Relaxed structures: Ba2CdH6

One point defect at a time was put into Ba2CdH6: H vacancy (2-fold site); Ba-on-Cd antisite; Cd-on-Ba antisite. The perfect cell has 36 atoms. Its lattice was held, and the atoms relaxed.

Ba2CdH6 (I4/mmm), relaxed in PBEsol:
{"group": "I4/mmm", "cell": {"a": 4.171, "c": 14.558}, "sites": [["Ba", "4e", 0, 0, 0.3521], ["Cd", "2a", 0, 0, 0], ["H", "4c", 0, 0.5, 0], ["H", "4d", 0, 0.5, 0.25], ["H", "4e", 0, 0, 0.1288]]}

A neutral H vacancy (2-fold site) in Ba2CdH6 (I4/mmm), 36-atom cell, spin-polarized, relaxed in PBEsol:
{"group": "P-1", "cell": {"a": 7.854, "b": 8.342, "c": 8.342, "alpha": 90.0, "beta": 105.4, "gamma": 105.4}, "sites": [["Ba", "2i", 0.2944, 0.5731, 0.326], ["Ba", "2i", 0.2951, 0.5733, 0.8212], ["Ba", "2i", 0.2974, 0.0747, 0.3269], ["Ba", "2i", 0.2987, 0.0752, 0.8223], ["Cd", "2i", 0.0003, 0.7574, 0.0002], ["Cd", "2i", 0.0003, 0.7508, 0.5001], ["H", "1b", 0, 0, 0.5], ["H", "1c", 0, 0.5, 0], ["H", "1g", 0, 0.5, 0.5], ["H", "2i", 0.0009, 0.7516, 0.2525], ["H", "2i", 0.001, 0.249, 0.2526], ["H", "2i", 0.2528, 0.302, 0.0623], ["H", "2i", 0.2534, 0.8252, 0.0628], ["H", "2i", 0.2591, 0.3161, 0.5661], ["H", "2i", 0.2595, 0.8135, 0.5655], ["H", "2i", 0.4958, 0.6226, 0.1232], ["H", "2i", 0.4964, 0.8729, 0.3736], ["H", "2i", 0.499, 0.3758, 0.3742], ["H", "2i", 0.4996, 0.8735, 0.8755]]}

A neutral Ba-on-Cd antisite in Ba2CdH6 (I4/mmm), 36-atom cell, relaxed in PBEsol:
36
Lattice="2.0855 2.0855 -7.2789 0 -8.342 0 -8.342 0 0" pbc="T T T"
Cd 1.936 -2.014 -7.276
H 1.234 -3.863 -7.178
Cd -2.031 -2.046 -7.204
H -0.066 -1.724 -7.24
H -2.156 -0.024 -7.224
Cd -1.984 2.035 -7.22
H -3.879 1.936 -6.886
H -6.213 -2.023 -5.407
H -1.887 -6.201 -5.28
H -2.125 -2.158 -5.332
H -6.279 -6.26 -5.208
Ba -4.035 -4.119 -5.178
Ba -4.291 -0.037 -5.131
Ba 0.004 -4.272 -4.996
Ba -0.045 -0.013 -4.923
H -4.054 -6.212 -3.823
H -6.122 -4.067 -3.74
H -4.229 -2.117 -3.659
H -2.287 -0.013 -3.734
H -2.13 -4.221 -3.614
H 0.019 -2.229 -3.625
H -6.381 0.013 -3.293
H 0.101 -6.39 -3.211
H -0.562 -0.334 -2.454
Ba -5.924 -6.038 -2.34
Ba -2.205 -6.326 -2.222
Ba -2.183 -2.126 -2.217
Ba -6.242 -2.218 -2.132
H 0.058 -4.2 -1.86
H -4.127 -4.135 -1.862
H -4.187 0.031 -1.857
Ba -8.057 -7.907 -0.503
H -8.166 -2.097 -0.087
H -4.093 -6.241 -0.001
H -6.202 -4.348 -0.037
H -2.109 -0.116 -0.025

A neutral Cd-on-Ba antisite in Ba2CdH6 (I4/mmm), 36-atom cell, relaxed in PBEsol:
36
Lattice="2.0855 2.0855 -7.2789 0 -8.342 0 -8.342 0 0" pbc="T T T"
Cd 2.073 -2.06 -7.275
Cd -2.06 2.073 -7.275
H -4.176 -6.245 -7.162
H 0.004 -6.123 -7.206
H -6.245 -4.176 -7.162
H -2.102 -4.161 -7.169
H -0.016 -2.214 -7.206
H -4.161 -2.102 -7.169
H -6.123 0.004 -7.206
H -2.214 -0.016 -7.206
H -6.281 -6.281 -5.403
H -2.06 -6.297 -5.365
H -6.297 -2.06 -5.365
H -2.065 -2.065 -5.441
Ba 0.038 0.038 -5.162
Ba -4.21 -4.21 -5.136
Ba 0.041 -4.209 -5.144
Ba -4.209 0.041 -5.144
H -4.147 -6.262 -3.616
H -0.02 -6.272 -3.624
H -6.262 -4.147 -3.616
H -2.08 -4.003 -3.557
H -4.003 -2.08 -3.557
H -0.158 -2.073 -3.562
H -2.073 -0.158 -3.562
H -6.272 -0.02 -3.624
Cd -2.08 -2.08 -3.408
Ba -6.259 -6.259 -2.081
Ba -2.076 -6.264 -2.091
Ba -6.264 -2.076 -2.091
H -4.305 -4.305 -1.907
H 0.126 0.126 -1.855
H 0.11 -4.301 -1.829
H -4.301 0.11 -1.829
Cd -4.115 -4.115 -0.093
Cd -0.034 -0.034 -0.033
